Relaxed structures: P-3m1 SrMg2As2(10-11) on P63mc CdS(10-10)

3 cells of SrMg2As2(10-11) on 4 of CdS(10-10), with [01-1-1] along [2-42-3]; the film is strained by +2.4% and −0.2% in the plane and −0.3% along its normal. The learned potential PET-MAD placed the film on the substrate, for up to three pairs of terminations. DFT then relaxed up to 6 Å on each side of the interface, with the rest of the substrate held and the rest of the film rigid, and the same atoms of each slab alone.

The strained slab of P-3m1 SrMg2As2(10-11) alone (36 As, 36 Mg and 18 Sr atoms), relaxed in r2SCAN+rVV10:
90
Lattice="8.2985 6.7608 0 -8.2985 6.7608 0 0 0 32" pbc="T T F"
Mg 1.223 2.117 6.929
Mg 1.223 6.622 6.929
Mg 1.223 11.131 6.93
As 2.507 4.369 7.294
As -5.793 6.625 7.294
As 2.507 8.878 7.293
Sr -3.454 4.369 7.565
Sr 4.845 6.623 7.565
Sr -3.453 8.876 7.565
As -1.217 2.118 7.8
As -1.217 6.625 7.801
As -1.217 11.133 7.801
Mg 0.013 4.373 8.619
Mg 0.012 8.879 8.618
Mg 0.014 13.387 8.618
Mg 2.934 4.371 9.94
Mg -5.365 6.624 9.94
Mg 2.933 8.878 9.939
As -4.06 4.372 10.67
As 4.238 6.626 10.67
As -4.059 8.879 10.67
Sr -1.75 2.118 10.948
Sr -1.751 6.626 10.948
Sr -1.75 11.133 10.948
As 0.543 4.37 11.216
As -7.756 6.624 11.216
As 0.543 8.878 11.216
Mg 1.83 2.115 11.921
Mg 1.83 6.622 11.921
Mg 1.83 11.129 11.921
Mg -3.602 4.384 13.325
Mg 4.696 6.637 13.325
Mg -3.603 8.891 13.325
As -2.309 2.132 14.069
As -2.309 6.639 14.069
As -2.309 11.146 14.069
Sr -0.013 4.373 14.309
Sr -0.013 8.88 14.309
Sr -0.013 13.387 14.309
As 2.283 2.111 14.552
As 2.283 6.618 14.552
As 2.283 11.125 14.552
Mg 3.575 4.368 15.299
Mg -4.724 6.622 15.299
Mg 3.575 8.875 15.299
Mg -1.858 2.13 16.703
Mg -1.858 6.637 16.703
Mg -1.858 11.144 16.703
As -0.564 4.385 17.447
As 7.734 6.639 17.447
As -0.564 8.892 17.447
Sr 1.732 2.119 17.687
Sr 1.732 6.626 17.687
Sr 1.732 11.134 17.687
As 4.028 4.364 17.93
As -4.27 6.618 17.93
As 4.028 8.871 17.93
Mg -2.979 4.368 18.677
Mg 5.319 6.622 18.677
Mg -2.979 8.875 18.677
Mg -0.113 4.384 20.081
Mg -0.113 8.891 20.081
Mg -0.113 13.398 20.081
As 1.175 2.127 20.783
As 1.175 6.634 20.783
As 1.175 11.141 20.783
Sr 3.467 4.374 21.053
Sr -4.832 6.628 21.053
Sr 3.467 8.882 21.053
As -2.522 4.377 21.329
As 5.776 6.631 21.329
As -2.522 8.885 21.329
Mg -1.216 2.126 22.059
Mg -1.216 6.633 22.059
Mg -1.216 11.141 22.059
Mg 1.702 2.125 23.383
Mg 1.702 6.632 23.383
Mg 1.702 11.139 23.383
As 2.934 4.377 24.201
As -5.364 6.631 24.201
As 2.934 8.885 24.201
Sr -3.129 4.378 24.435
Sr 5.17 6.632 24.435
Sr -3.129 8.885 24.435
As -0.789 2.126 24.705
As -0.789 6.633 24.705
As -0.789 11.14 24.705
Mg 0.489 4.381 25.071
Mg -7.809 6.634 25.071
Mg 0.489 8.888 25.071
